Relaxed crystal structures

SrCaCuGe3 (Fmmm), relaxed in r2SCAN:
{"group": "Fmmm", "cell": {"a": 8.367, "b": 9.033, "c": 14.417}, "sites": [["Sr", "8h", 0, 0.245, 0], ["Ca", "8f", 0.25, 0.25, 0.25], ["Cu", "8i", 0, 0, 0.3334], ["Ge", "8i", 0, 0, 0.1726], ["Ge", "16n", 0.2441, 0, 0.4135]]}

LiSrCaGe3 (Fmmm), relaxed in r2SCAN:
{"group": "Fmmm", "cell": {"a": 8.627, "b": 8.948, "c": 14.685}, "sites": [["Sr", "8h", 0, 0.2437, 0], ["Ca", "8f", 0.25, 0.25, 0.25], ["Li", "8i", 0, 0, 0.3339], ["Ge", "8i", 0, 0, 0.1692], ["Ge", "16n", 0.2501, 0, 0.4152]]}

La3Ni4Ge4 (Immm), relaxed in r2SCAN:
{"group": "Immm", "cell": {"a": 4.232, "b": 4.197, "c": 23.947}, "sites": [["La", "2a", 0, 0, 0], ["La", "4j", 0.5, 0, 0.3489], ["Ni", "4i", 0, 0, 0.2483], ["Ni", "4j", 0.5, 0, 0.0998], ["Ge", "4i", 0, 0, 0.4461], ["Ge", "4j", 0.5, 0, 0.2005]]}

Ca3Pt4Ge4 (Immm), relaxed in r2SCAN:
{"group": "Immm", "cell": {"a": 4.248, "b": 4.242, "c": 24.767}, "sites": [["Ca", "2a", 0, 0, 0], ["Ca", "4j", 0.5, 0, 0.3556], ["Pt", "4i", 0, 0, 0.2474], ["Pt", "4j", 0.5, 0, 0.0975], ["Ge", "4i", 0, 0, 0.4511], ["Ge", "4j", 0.5, 0, 0.1952]]}

Ca3Pt4Ge4 (Immm), relaxed in r2SCAN:
{"group": "Immm", "cell": {"a": 13.723, "b": 7.145, "c": 4.217}, "sites": [["Ca", "2d", 0.5, 0, 0.5], ["Ca", "4e", 0.1261, 0, 0], ["Pt", "8n", 0.3297, 0.1978, 0], ["Ge", "4f", 0.2253, 0.5, 0], ["Ge", "4h", 0, 0.1774, 0.5]]}
